Relaxed structures from a DFT study of a free-standing 2.32 nm thick (100) film of Cu (Fm-3m); 13 atomic layers

They can include metastable forms, forms that only their symmetry keeps from distorting, and reference structures, such as a clean host or a free molecule. Many lattices were held, and may come from another functional.

A film (13 Cu atoms), relaxed in r2SCAN:
13
Lattice="2.5284 0 0 0 2.5284 0 0 0 36.5" pbc="T T F"
Cu 0 0 7.568
Cu 1.264 1.264 9.303
Cu 0 0 11.101
Cu 1.264 1.264 12.894
Cu 0 0 14.681
Cu 1.264 1.264 16.467
Cu 0 0 18.25
Cu 1.264 1.264 20.033
Cu 0 0 21.819
Cu 1.264 1.264 23.606
Cu 0 0 25.399
Cu 1.264 1.264 27.197
Cu 0 0 28.932
